Relaxed point defects in CsAgCO3 (Ibca)

Each is one defect in a periodic cell, named by the atoms that it adds and removes. Nearby atoms may have rearranged, and its site needn't be the most stable one. Unless it was free, the lattice is the bulk crystal's, which may come from another functional.

One O vacancy (Ag16C16Cs16O47, charge +2), loosely relaxed in r2SCAN:
95
Lattice="3.1064 3.1458 -10.8037 12.4255 0 0 6.2127 -12.5833 0" pbc="T T T"
Ag 13.958 -7.367 -10.775
Ag 15.373 -3.241 -10.793
Ag 10.892 -2.062 -10.787
Ag 10.899 0.964 -10.784
Ag 7.753 2.194 -10.791
Ag 16.813 -8.597 -10.723
Ag 17.196 -5.515 -10.724
Ag 7.633 -3.933 -10.724
Ag 8.024 -0.839 -10.742
O 19.218 -7.124 -8.959
O 5.642 -2.326 -8.968
O 13.208 -7.18 -8.853
O 10.018 -5.508 -8.927
O 14.844 -3.93 -8.907
O 11.657 -2.257 -8.875
O 3.92 0.761 -8.889
O 10.145 0.793 -8.862
O 8.497 2.374 -8.865
O 14.724 2.369 -8.89
O 11.564 -8.763 -8.846
O 17.585 -8.702 -8.79
O 16.426 -5.572 -8.799
O 8.428 -3.875 -8.802
O 7.257 -0.726 -8.812
O 13.305 -0.676 -8.845
C 6.404 -1.553 -8.258
C 3.113 1.567 -8.264
C 12.361 -7.938 -8.225
C 18.452 -7.888 -8.245
C 15.585 -4.757 -8.228
C 9.269 -4.692 -8.24
C 12.499 -1.5 -8.235
C 9.321 1.584 -8.237
Cs 9.212 -7.85 -7.168
Cs 12.431 -4.704 -7.125
O 18.549 -7.868 -6.967
O 15.48 -4.781 -6.955
O 9.372 -4.689 -6.966
O 6.323 -1.577 -6.982
O 12.54 -1.558 -6.96
Cs 15.641 -1.608 -7.029
Cs 6.222 1.533 -6.957
O 3.116 1.579 -6.987
O 9.321 1.586 -6.961
O 12.298 -7.88 -6.948
Cs 15.42 -7.874 -6.9
Cs 6.204 -4.698 -6.946
Cs 9.436 -1.548 -6.905
Cs 12.423 1.579 -6.949
Cs 9.354 -11.218 -4.006
Cs 9.299 -4.52 -3.983
Cs 15.503 -11.014 -3.939
Cs 12.503 -7.896 -3.94
Cs 6.067 -7.822 -3.949
Cs 15.546 -4.714 -3.946
Cs 6.23 -1.571 -3.864
Cs 12.449 -1.581 -3.907
O 18.615 -10.965 -3.817
O 12.387 -10.942 -3.835
O 15.503 -7.866 -3.783
O 6.254 -4.785 -3.846
O 12.448 -4.766 -3.816
O 3.112 -1.654 -3.833
O 9.352 -1.497 -3.82
C 12.353 -10.972 -2.558
C 18.739 -10.977 -2.554
C 6.283 -4.757 -2.568
C 12.329 -4.751 -2.553
C 3.106 -1.658 -2.555
C 15.51 -7.869 -2.507
C 9.35 -1.482 -2.543
O 7.159 -11.782 -1.993
O 11.495 -3.937 -1.988
O 13.166 -11.768 -1.93
O 11.499 -10.203 -1.934
O 14.783 -8.752 -1.883
O 8.512 -8.724 -1.906
O 16.245 -6.992 -1.884
O 7.132 -5.53 -1.942
O 5.472 -3.957 -1.942
O 2.289 -2.47 -1.936
O 8.554 -2.291 -1.911
O 3.901 -0.847 -1.924
O 10.159 -0.658 -1.93
O 18.004 -10.131 -1.848
C 9.309 -7.872 -1.823
O 10.105 -7.018 -1.784
O 13.058 -5.603 -1.846
Ag 16.311 -10.645 -0.301
Ag 14.734 -5.086 -0.298
Ag 7.893 -11.837 -0.033
Ag 6.367 -9.342 -0.005
Ag 10.772 -3.888 -0.025
Ag 1.551 -2.257 -0.01
Ag 10.892 -0.889 -0.012

One Cs vacancy (Ag16C16Cs15O48, charge -1), loosely relaxed in r2SCAN:
95
Lattice="3.1064 3.1458 -10.8037 12.4255 0 0 6.2127 -12.5833 0" pbc="T T T"
Ag 10.863 -8.518 -10.775
Ag 20.216 -7.199 -10.764
Ag 10.867 -5.361 -10.778
Ag 13.993 -4.057 -10.759
Ag 10.879 -2.233 -10.801
Ag 17.082 -2.231 -10.801
Ag 7.768 -0.921 -10.798
Ag 13.973 -0.92 -10.801
O 11.673 -8.706 -8.882
O 17.858 -8.705 -8.885
O 13.213 -7.025 -8.887
O 19.387 -7.016 -8.886
O 16.362 -5.518 -8.868
O 8.468 -3.895 -8.875
O 5.398 -2.377 -8.865
O 11.602 -2.367 -8.853
O 7.021 -0.77 -8.868
O 13.249 -0.783 -8.857
O 3.951 0.756 -8.893
O 10.131 0.783 -8.87
O 14.671 2.276 -8.879
O 8.494 2.375 -8.874
O 10.165 -5.442 -8.83
O 14.735 -3.918 -8.832
C 12.447 -7.881 -8.251
C 3.078 1.501 -8.259
C 18.624 -7.847 -8.25
C 15.554 -4.727 -8.225
C 9.332 -4.645 -8.238
C 6.21 -1.573 -8.24
C 12.426 -1.574 -8.231
C 9.311 1.58 -8.247
O 12.495 -7.902 -6.978
Cs 15.543 -7.875 -6.969
O 18.567 -7.834 -6.977
O 9.36 -4.57 -6.965
O 6.212 -1.573 -6.963
O 12.427 -1.573 -6.953
O 3.046 1.446 -6.985
O 9.307 1.585 -6.968
Cs 6.281 -4.754 -6.94
Cs 12.393 -4.767 -6.944
O 15.563 -4.744 -6.946
Cs 15.537 -1.603 -6.937
Cs 9.32 -1.536 -6.94
Cs 6.144 1.592 -6.949
Cs 12.452 1.624 -6.94
Cs 15.543 -11.007 -3.865
Cs 9.315 -10.945 -3.932
Cs 6.261 -7.869 -3.922
Cs 12.363 -7.863 -3.923
O 15.529 -7.864 -3.868
Cs 9.327 -4.776 -3.935
Cs 15.545 -4.719 -3.867
O 3.109 -1.554 -3.866
Cs 6.211 -1.572 -3.886
O 9.312 -1.586 -3.862
Cs 12.42 -1.561 -3.875
O 12.424 -11.014 -3.85
O 18.634 -11.011 -3.826
O 9.328 -7.857 -3.781
O 6.216 -4.712 -3.84
O 12.436 -4.714 -3.844
C 12.421 -11.011 -2.57
C 15.526 -7.862 -2.588
C 6.22 -4.716 -2.562
C 12.427 -4.717 -2.564
C 3.113 -1.554 -2.587
C 9.313 -1.589 -2.583
C 18.639 -11.009 -2.545
C 9.33 -7.858 -2.509
O 14.695 -8.644 -1.962
O 16.355 -7.076 -1.963
O 2.295 -2.352 -1.963
O 8.495 -2.384 -1.956
O 3.935 -0.762 -1.964
O 10.13 -0.788 -1.961
O 7.036 -11.803 -1.925
O 13.238 -11.809 -1.943
O 11.606 -10.214 -1.947
O 17.824 -10.214 -1.917
O 8.519 -8.67 -1.889
O 10.146 -7.052 -1.884
O 7.039 -5.513 -1.941
O 13.246 -5.515 -1.942
O 5.4 -3.919 -1.936
O 11.601 -3.927 -1.943
Ag 13.997 -11.684 -0.007
Ag 10.852 -10.333 -0.01
Ag 13.986 -8.518 -0.006
Ag 4.658 -7.223 -0.014
Ag 1.566 -2.219 -0.015
Ag 7.766 -2.235 -0.002
Ag 4.643 -0.904 -0.005
Ag 10.86 -0.941 -0.006

One Ag vacancy (Ag15C16Cs16O48, charge -1), loosely relaxed in r2SCAN:
95
Lattice="3.1064 3.1458 -10.8037 12.4255 0 0 6.2127 -12.5833 0" pbc="T T T"
Ag 17.072 -8.543 -10.764
Ag 14.195 -7.071 -10.751
Ag 7.738 -4.094 -10.797
Ag 17.025 -2.271 -10.78
Ag 7.74 -1.058 -10.79
Ag 13.978 -0.873 -10.794
Ag 11.027 0.852 -10.729
O 8.861 2.434 -9.043
O 11.923 -8.698 -8.918
O 19.499 -7.036 -8.871
O 16.383 -5.524 -8.855
O 10.169 -5.44 -8.886
O 8.476 -3.914 -8.853
O 14.752 -3.924 -8.868
O 11.626 -2.347 -8.862
O 6.986 -0.851 -8.871
O 3.888 0.697 -8.863
O 14.733 2.343 -8.876
O 17.908 -8.669 -8.838
O 13.468 -7.02 -8.8
O 5.339 -2.428 -8.833
O 13.288 -0.78 -8.832
O 10.348 0.732 -8.782
C 9.482 1.619 -8.299
C 18.719 -7.858 -8.231
C 12.632 -7.849 -8.24
C 9.325 -4.689 -8.243
C 15.559 -4.728 -8.237
C 6.169 -1.63 -8.224
C 12.442 -1.559 -8.224
C 3.112 1.543 -8.244
Cs 9.441 -7.885 -7.087
Cs 6.314 1.56 -7.067
O 12.501 -7.813 -6.965
O 9.33 -4.712 -6.964
O 15.546 -4.732 -6.959
Cs 9.308 -1.516 -6.966
O 3.157 1.581 -6.964
O 9.33 1.587 -7.007
Cs 15.645 -7.923 -6.936
O 18.757 -7.864 -6.95
Cs 6.23 -4.749 -6.908
Cs 12.446 -4.705 -6.948
O 6.179 -1.609 -6.944
O 12.423 -1.563 -6.945
Cs 15.525 -1.572 -6.889
Cs 12.478 1.592 -6.868
Cs 15.477 -11.025 -3.94
Cs 12.431 -7.862 -3.917
O 15.533 -7.871 -3.862
O 9.352 -7.824 -3.861
Cs 9.301 -4.686 -3.901
Cs 15.511 -4.728 -3.86
O 9.199 -1.57 -3.856
Cs 12.313 -1.511 -3.874
O 12.376 -11.013 -3.843
O 18.625 -11.02 -3.8
Cs 6.223 -7.919 -3.844
O 6.202 -4.723 -3.842
O 12.41 -4.703 -3.849
O 3.028 -1.622 -3.841
Cs 9.218 -10.996 -3.744
Cs 6.088 -1.548 -3.722
C 12.419 -10.976 -2.564
C 15.514 -7.875 -2.583
C 9.362 -7.804 -2.582
C 6.207 -4.747 -2.564
C 12.397 -4.707 -2.57
C 2.897 -1.584 -2.566
C 9.238 -1.575 -2.575
C 18.476 -11.053 -2.508
O 17.609 -10.168 -2.025
O 14.668 -8.654 -1.975
O 10.192 -7.006 -1.972
O 7.056 -5.521 -1.953
O 11.573 -3.911 -1.952
O 2.062 -2.415 -2.007
O 10.049 -0.765 -1.967
O 13.223 -11.775 -1.93
O 11.643 -10.13 -1.945
O 8.546 -8.583 -1.935
O 16.33 -7.088 -1.945
O 13.204 -5.51 -1.939
O 5.363 -3.996 -1.92
O 8.459 -2.398 -1.933
O 3.601 -0.733 -1.887
O 6.675 -11.866 -1.765
Ag 16.932 -10.289 -0.069
Ag 1.333 -2.362 -0.054
Ag 9.315 -12.577 -0.005
Ag 13.977 -8.562 -0.011
Ag 7.791 -8.378 -0.012
Ag 10.932 -7.163 -0.023
Ag 7.793 -5.341 -0.006
Ag 10.885 -0.893 -0.04

One interstitial O atom (Ag16C16Cs16O49, charge -2), loosely relaxed in r2SCAN:
97
Lattice="3.1064 3.1458 -10.8037 12.4255 0 0 6.2127 -12.5833 0" pbc="T T T"
Ag 10.847 -8.516 -10.771
Ag 17.186 -8.47 -10.782
Ag 20.254 -7.11 -10.757
Ag 17.378 -5.469 -10.73
Ag 7.615 -0.867 -10.725
Ag 7.45 2.298 -10.691
Ag 11.998 0.326 -10.566
O 13.141 -2.82 -9.891
O 9.744 1.062 -9.07
O 13.218 -7.095 -8.894
O 10.091 -5.457 -8.934
O 15.189 -4.281 -8.942
O 5.306 -2.47 -8.928
O 3.742 0.866 -8.894
O 11.517 -8.61 -8.809
O 17.908 -8.522 -8.836
O 19.565 -6.954 -8.803
O 8.45 -3.874 -8.838
O 6.765 -0.721 -8.82
O 14.647 2.566 -8.832
O 16.901 -5.712 -8.696
O 8.037 2.496 -8.717
O 10.949 -1.707 -8.642
O 12.643 -0.208 -8.633
C 9.327 -4.641 -8.263
C 9.008 1.697 -8.27
C 12.389 -7.838 -8.224
C 18.704 -7.718 -8.198
C 15.973 -4.947 -8.185
C 5.978 -1.588 -8.249
C 2.96 1.677 -8.237
C 11.898 -1.117 -8.042
Cs 15.129 -1.635 -7.457
Cs 12.544 -4.406 -7.427
Cs 15.504 -7.889 -6.955
O 9.424 -4.617 -6.985
O 5.869 -1.573 -6.972
O 2.934 1.605 -6.961
O 9.125 1.644 -6.975
Cs 9.347 -7.762 -6.925
O 12.413 -7.801 -6.948
O 18.665 -7.696 -6.918
O 15.855 -4.875 -6.908
Cs 5.997 1.545 -6.873
Cs 8.955 -1.433 -6.788
O 12.151 -1.356 -6.788
Cs 12.204 1.819 -6.814
Cs 6.398 -4.62 -6.744
O 9.312 -7.993 -3.963
Cs 12.506 -7.914 -3.951
O 12.588 -4.689 -4.027
Cs 15.696 -4.698 -3.967
Cs 9.325 -11.144 -3.937
Cs 15.551 -11.032 -3.877
O 15.583 -7.894 -3.873
Cs 12.453 -1.537 -3.927
O 12.483 -11.104 -3.845
O 18.652 -10.975 -3.814
Cs 6.259 -7.839 -3.822
O 3.134 -1.629 -3.834
O 9.293 -1.577 -3.808
Cs 9.446 -4.768 -3.72
Cs 6.216 -1.629 -3.692
O 6.366 -4.726 -3.637
C 12.663 -4.701 -2.75
C 9.409 -8.065 -2.681
C 12.458 -11.082 -2.564
C 15.567 -7.872 -2.592
C 3.081 -1.612 -2.556
C 18.655 -10.981 -2.536
C 9.385 -1.56 -2.528
C 6.174 -4.79 -2.364
O 13.475 -5.55 -2.178
O 10.333 -7.399 -2.083
O 11.571 -10.342 -1.974
O 8.557 -8.82 -2.038
O 14.749 -8.666 -1.964
O 16.367 -7.062 -1.97
O 11.933 -3.884 -2.046
O 10.24 -0.733 -1.989
O 7.039 -11.791 -1.92
O 13.315 -11.811 -1.91
O 17.846 -10.176 -1.91
O 2.247 -2.401 -1.946
O 3.869 -0.799 -1.911
O 5.343 -3.934 -1.836
O 8.637 -2.341 -1.821
O 6.758 -5.706 -1.667
Ag 11.076 -4.764 -0.322
Ag 7.812 -8.56 -0.075
Ag 11.262 -7.648 -0.115
Ag 8.271 -5.681 -0.143
Ag 14.034 -5.485 -0.138
Ag 10.83 -10.491 -0.03
Ag 4.652 -7.135 -0.001
Ag 1.439 -2.204 -0.021
Ag 10.908 -0.73 -0.007

One interstitial O atom (Ag16C16Cs16O49, charge -1, atomic moments summing to 0.9 μB), relaxed in r2SCAN:
97
Lattice="3.1064 3.1458 -10.8037 12.4255 0 0 6.2127 -12.5833 0" pbc="T T T"
Ag 10.881 -8.48 -10.799
Ag 20.245 -7.125 -10.783
Ag 17.289 -5.455 -10.762
Ag 11.082 -5.23 -10.777
Ag 7.79 -3.997 -10.752
Ag 7.525 2.28 -10.783
Ag 14.029 2.379 -10.795
Ag 7.787 -0.885 -10.702
Ag 10.532 -2.212 -10.562
Ag 11.814 0.441 -10.524
O 12.542 -3.293 -10.338
O 9.758 0.827 -9.212
O 15.007 -4.091 -8.967
O 17.886 -8.577 -8.874
O 13.26 -7.072 -8.916
O 10.094 -5.456 -8.872
O 5.336 -2.419 -8.858
O 3.837 0.805 -8.906
O 11.573 -8.604 -8.844
O 19.51 -6.975 -8.843
O 16.64 -5.655 -8.784
O 8.47 -3.858 -8.786
O 6.892 -0.754 -8.806
O 12.71 -0.468 -8.753
O 8.228 2.457 -8.84
O 14.704 2.472 -8.84
O 11.048 -2.014 -8.524
C 9.137 1.592 -8.406
C 12.428 -7.82 -8.254
C 18.675 -7.766 -8.233
C 15.772 -4.843 -8.245
C 9.322 -4.659 -8.201
C 6.072 -1.564 -8.208
C 3.058 1.613 -8.249
C 12.009 -1.295 -8.036
Cs 12.497 -4.527 -7.241
Cs 15.324 -1.59 -7.152
O 9.32 1.575 -7.125
Cs 15.54 -7.921 -6.968
O 12.443 -7.779 -6.977
O 18.644 -7.757 -6.954
O 15.675 -4.795 -6.971
O 3.054 1.566 -6.971
Cs 9.351 -7.799 -6.941
O 9.371 -4.658 -6.92
O 5.986 -1.528 -6.93
Cs 6.137 1.6 -6.938
Cs 12.352 1.754 -6.865
Cs 6.296 -4.66 -6.815
O 12.271 -1.405 -6.783
Cs 9.019 -1.46 -6.715
Cs 12.586 -7.853 -3.991
Cs 9.353 -11.075 -3.925
O 12.513 -11.023 -3.883
Cs 15.589 -10.993 -3.914
O 9.389 -7.939 -3.938
Cs 15.597 -4.718 -3.908
O 3.089 -1.61 -3.895
O 18.673 -10.964 -3.842
O 15.65 -7.866 -3.841
Cs 6.318 -7.826 -3.809
O 6.282 -4.697 -3.754
O 12.472 -4.638 -3.81
Cs 6.198 -1.591 -3.752
Cs 12.401 -1.564 -3.825
O 9.272 -1.534 -3.769
Cs 9.397 -4.738 -3.736
C 9.493 -8.02 -2.658
C 12.494 -11.025 -2.602
C 18.668 -10.974 -2.562
C 15.629 -7.868 -2.561
C 3.069 -1.596 -2.616
C 6.216 -4.716 -2.472
C 12.552 -4.69 -2.535
C 9.332 -1.516 -2.487
O 10.467 -7.374 -2.091
O 13.338 -11.782 -1.966
O 11.626 -10.277 -1.991
O 8.646 -8.741 -1.994
O 14.804 -8.67 -1.952
O 13.387 -5.549 -2.008
O 2.26 -2.395 -1.986
O 3.866 -0.779 -1.986
O 7.054 -11.778 -1.941
O 17.847 -10.182 -1.938
O 16.429 -7.068 -1.921
O 5.373 -3.925 -1.878
O 10.185 -0.696 -1.933
O 6.999 -5.524 -1.826
O 11.828 -3.9 -1.792
O 8.553 -2.29 -1.808
Ag 10.567 -4.829 -0.297
Ag 10.871 -10.475 -0.056
Ag 11.225 -7.607 -0.129
Ag 14.077 -11.615 -0.026
Ag 14.059 -5.461 -0.043
Ag 1.507 -2.218 -0.042

One interstitial Cs atom (Ag16C16Cs17O48, charge +1), loosely relaxed in r2SCAN:
97
Lattice="3.1064 3.1458 -10.8037 12.4255 0 0 6.2127 -12.5833 0" pbc="T T T"
Ag 10.817 -8.513 -10.797
Ag 17.09 -8.503 -10.799
Ag 20.158 -7.172 -10.783
Ag 17.164 -5.481 -10.788
Ag 7.545 -4.133 -10.757
Ag 10.764 1.099 -10.786
Ag 13.829 2.386 -10.774
Ag 5.577 1.33 -10.399
Ag 9.848 -2.519 -10.341
O 14.816 -4.068 -8.965
O 3.761 0.735 -8.969
O 11.546 -8.791 -8.878
O 17.802 -8.658 -8.853
O 13.174 -7.184 -8.915
O 10.064 -5.553 -8.914
O 8.451 -3.931 -8.854
O 5.372 -2.439 -8.923
O 6.815 -0.671 -8.918
O 10.011 0.793 -8.865
O 8.416 2.419 -8.851
O 19.428 -7.05 -8.842
O 16.496 -5.6 -8.822
O 14.576 2.354 -8.838
O 11.335 -2.414 -8.654
O 12.898 -0.76 -8.642
C 12.372 -7.975 -8.269
C 9.273 -4.767 -8.255
C 15.629 -4.799 -8.263
C 6.08 -1.557 -8.289
C 2.992 1.552 -8.269
C 18.608 -7.853 -8.221
C 9.208 1.591 -8.227
C 12.153 -1.595 -8.02
O 12.371 -7.954 -6.996
O 9.275 -4.79 -6.984
Cs 12.441 -4.761 -7.03
O 15.58 -4.744 -6.988
Cs 15.342 -1.63 -6.999
O 6.064 -1.547 -7.016
O 3.099 1.535 -7.006
O 9.185 1.569 -6.951
Cs 9.268 -7.921 -6.94
Cs 15.497 -7.878 -6.924
O 18.602 -7.852 -6.945
Cs 6.2 -4.711 -6.863
Cs 12.315 1.551 -6.884
Cs 9.153 -1.539 -6.828
Cs 6.141 1.54 -6.828
O 12.201 -1.681 -6.73
Cs 9.389 -4.735 -4.074
Cs 12.428 -7.921 -3.952
Cs 9.296 -11.054 -3.909
Cs 15.546 -11.005 -3.874
O 9.278 -7.891 -3.882
O 15.5 -7.862 -3.853
O 12.458 -4.798 -3.925
Cs 15.631 -4.687 -3.925
Cs 6.277 -1.61 -3.938
O 12.439 -11.057 -3.846
O 18.622 -10.944 -3.816
Cs 6.177 -7.818 -3.829
O 3.179 -1.587 -3.814
O 9.365 -1.617 -3.815
Cs 12.515 -1.527 -3.796
O 6.371 -4.711 -3.731
C 12.62 -4.743 -2.664
C 12.424 -11.055 -2.571
C 9.327 -7.96 -2.609
C 15.471 -7.873 -2.579
C 18.626 -10.951 -2.541
C 6.241 -4.703 -2.457
C 3.296 -1.543 -2.54
C 9.334 -1.546 -2.543
O 13.434 -5.573 -2.082
O 11.581 -10.275 -1.957
O 8.472 -8.717 -1.983
O 14.665 -8.699 -1.972
O 10.235 -7.271 -1.973
O 11.946 -3.853 -1.985
O 4.185 -0.717 -2.032
O 7.02 -11.756 -1.927
O 13.258 -11.832 -1.937
O 17.813 -10.157 -1.904
O 16.252 -7.06 -1.928
O 5.365 -3.884 -1.936
O 8.527 -2.33 -1.88
O 10.116 -0.695 -1.944
O 2.554 -2.286 -1.784
O 6.97 -5.489 -1.73
Cs 9.645 -4.786 -0.427
Ag 7.705 -8.597 -0.056
Ag 11.183 -7.699 -0.131
Ag 14.15 -5.544 -0.124
Ag 12.492 -3.115 -0.094
Ag 4.96 -0.789 -0.099
Ag 10.802 -10.505 -0.043
Ag 4.494 -3.967 -0.05

One interstitial Ag atom (Ag17C16Cs16O48, charge +1), loosely relaxed in r2SCAN:
97
Lattice="3.1064 3.1458 -10.8037 12.4255 0 0 6.2127 -12.5833 0" pbc="T T T"
Ag 10.833 -8.565 -10.798
Ag 13.928 -7.166 -10.798
Ag 10.849 -5.614 -10.794
Ag 17.058 -5.531 -10.794
Ag 15.676 -2.945 -10.769
Ag 10.846 -2.262 -10.797
Ag 10.858 0.888 -10.801
Ag 7.96 -0.767 -10.715
Ag 13.183 -4.118 -10.503
O 8.741 -3.953 -8.95
O 17.812 -8.662 -8.883
O 11.613 -8.638 -8.866
O 13.225 -7.013 -8.855
O 19.418 -7.033 -8.885
O 14.907 -3.786 -8.941
O 11.777 -2.488 -8.917
O 5.574 -2.336 -8.883
O 13.212 -0.715 -8.889
O 10.114 0.737 -8.866
O 3.917 0.82 -8.883
O 8.528 2.384 -8.87
O 14.702 2.411 -8.872
O 10.287 -5.625 -8.803
O 16.387 -5.522 -8.833
O 7.217 -0.746 -8.783
C 18.611 -7.844 -8.262
C 12.49 -1.596 -8.267
C 3.095 1.608 -8.253
C 12.41 -7.827 -8.236
C 9.462 -4.767 -8.25
C 15.607 -4.672 -8.247
C 6.347 -1.527 -8.21
C 9.318 1.561 -8.242
O 12.412 -7.83 -6.959
O 18.607 -7.834 -6.985
Cs 6.305 -4.682 -6.973
O 9.384 -4.75 -6.972
O 15.516 -4.669 -6.982
O 12.478 -1.607 -6.994
O 3.088 1.593 -6.975
O 9.32 1.565 -6.965
Cs 9.296 -7.873 -6.926
Cs 15.512 -7.874 -6.944
Cs 9.399 -1.603 -6.898
O 6.245 -1.495 -6.938
Cs 15.598 -1.488 -6.936
Cs 6.212 1.615 -6.933
Cs 12.412 1.578 -6.95
Cs 12.463 -4.727 -6.829
Cs 6.133 -7.874 -3.982
Cs 9.272 -11.001 -3.885
Cs 15.475 -11.015 -3.869
Cs 9.22 -4.76 -3.877
O 12.396 -4.635 -3.852
Cs 6.207 -1.552 -3.854
Cs 12.407 -1.518 -3.855
O 12.38 -10.97 -3.829
O 18.583 -10.966 -3.838
O 9.199 -7.891 -3.822
Cs 12.278 -7.843 -3.824
O 15.499 -7.813 -3.806
O 6.136 -4.745 -3.812
Cs 15.462 -4.641 -3.841
O 9.301 -1.591 -3.836
O 3.105 -1.543 -3.839
C 12.373 -10.983 -2.553
C 18.585 -10.959 -2.562
C 12.288 -4.671 -2.581
C 9.299 -1.584 -2.559
C 3.102 -1.529 -2.561
C 9.133 -7.914 -2.544
C 15.404 -7.818 -2.541
C 6.122 -4.74 -2.538
O 8.306 -8.765 -1.986
O 14.611 -8.657 -1.956
O 11.429 -3.879 -2.009
O 6.949 -11.775 -1.929
O 13.173 -11.801 -1.93
O 11.565 -10.175 -1.925
O 17.777 -10.135 -1.944
O 6.834 -5.632 -1.889
O 13.045 -5.494 -1.907
O 5.398 -3.861 -1.914
O 8.5 -2.403 -1.932
O 2.281 -2.319 -1.931
O 10.085 -0.756 -1.934
O 3.919 -0.727 -1.94
O 9.872 -7.111 -1.849
O 16.12 -6.948 -1.843
Ag 5.393 -7.308 -0.295
Ag 10.664 -3.909 -0.083
Ag 13.931 -11.688 -0.002
Ag 17.062 -10.308 -0.008
Ag 15.371 -6.101 -0.016
Ag 1.548 -2.141 -0.001
Ag 4.669 -0.864 -0.002
Ag 10.85 -0.865 -0.002

O in place of one Cs atom (Ag16C16Cs15O49, charge -1), loosely relaxed in r2SCAN:
96
Lattice="3.1064 3.1458 -10.8037 12.4255 0 0 6.2127 -12.5833 0" pbc="T T T"
Ag 20.413 -7.242 -10.754
Ag 17.031 -5.385 -10.795
Ag 7.701 -4.068 -10.764
Ag 10.895 -2.2 -10.763
Ag 17.077 -2.228 -10.79
Ag 13.972 -0.95 -10.801
Ag 7.758 -0.879 -10.78
Ag 10.927 -5.375 -10.704
Ag 14.075 -4.049 -10.71
O 11.713 -8.708 -8.924
O 17.805 -8.654 -8.943
O 19.511 -7.121 -8.885
O 13.244 -7.018 -8.913
O 8.467 -3.882 -8.856
O 5.413 -2.378 -8.86
O 7.019 -0.755 -8.852
O 3.963 0.741 -8.921
O 10.171 0.818 -8.871
O 14.652 2.235 -8.905
O 8.535 2.411 -8.89
O 16.395 -5.545 -8.815
O 10.143 -5.439 -8.804
O 14.778 -3.937 -8.768
O 11.616 -2.374 -8.825
O 13.282 -0.812 -8.838
C 18.668 -7.897 -8.371
C 12.472 -7.875 -8.286
C 3.081 1.478 -8.287
C 9.348 1.618 -8.254
C 15.589 -4.756 -8.165
C 9.342 -4.615 -8.206
C 6.216 -1.571 -8.23
C 12.45 -1.59 -8.206
O 18.554 -8.003 -7.037
O 12.509 -7.896 -7.014
O 6.219 -1.571 -6.953
O 3.059 1.418 -7.016
Cs 6.148 1.625 -6.978
O 9.34 1.626 -6.976
Cs 15.504 -7.862 -6.897
Cs 6.304 -4.776 -6.885
Cs 12.412 -4.791 -6.917
O 15.591 -4.784 -6.888
O 9.404 -4.49 -6.942
O 12.453 -1.584 -6.928
Cs 15.566 -1.626 -6.915
Cs 9.324 -1.494 -6.932
Cs 12.489 1.589 -6.898
O 7.267 -7.468 -6.3
Cs 9.288 -10.887 -4.018
Cs 12.365 -7.844 -3.98
Cs 9.299 -4.86 -3.98
O 12.403 -10.984 -3.911
Cs 15.537 -11.005 -3.868
Cs 6.209 -1.56 -3.919
O 9.31 -1.601 -3.873
Cs 12.429 -1.624 -3.887
O 3.12 -1.527 -3.871
O 18.624 -11.096 -3.85
O 15.51 -7.869 -3.813
O 6.223 -4.657 -3.794
O 12.432 -4.733 -3.839
Cs 15.554 -4.719 -3.839
Cs 6.28 -7.871 -3.65
O 9.385 -7.89 -3.692
C 18.668 -11.083 -2.573
C 12.385 -10.997 -2.633
C 12.414 -4.736 -2.56
C 9.311 -1.603 -2.596
C 3.125 -1.525 -2.593
C 15.468 -7.87 -2.536
C 6.228 -4.647 -2.52
C 9.414 -7.884 -2.426
O 7.088 -11.861 -1.966
O 13.182 -11.821 -2.01
O 11.58 -10.196 -2.006
O 8.484 -2.389 -1.969
O 2.324 -2.344 -1.97
O 10.136 -0.808 -1.973
O 3.934 -0.721 -1.969
O 17.864 -10.284 -1.933
O 14.638 -8.678 -1.938
O 16.25 -7.062 -1.88
O 13.241 -5.52 -1.93
O 7.05 -5.436 -1.891
O 11.576 -3.952 -1.947
O 5.402 -3.852 -1.899
O 8.651 -8.721 -1.774
O 10.203 -7.04 -1.817
Ag 13.847 -11.67 -0.053
Ag 10.848 -10.315 -0.059
Ag 10.877 -0.994 -0.052
Ag 7.805 -11.692 -0.02
Ag 1.589 -2.222 -0.037
Ag 7.777 -2.227 -0.02
Ag 4.666 -0.865 -0.023
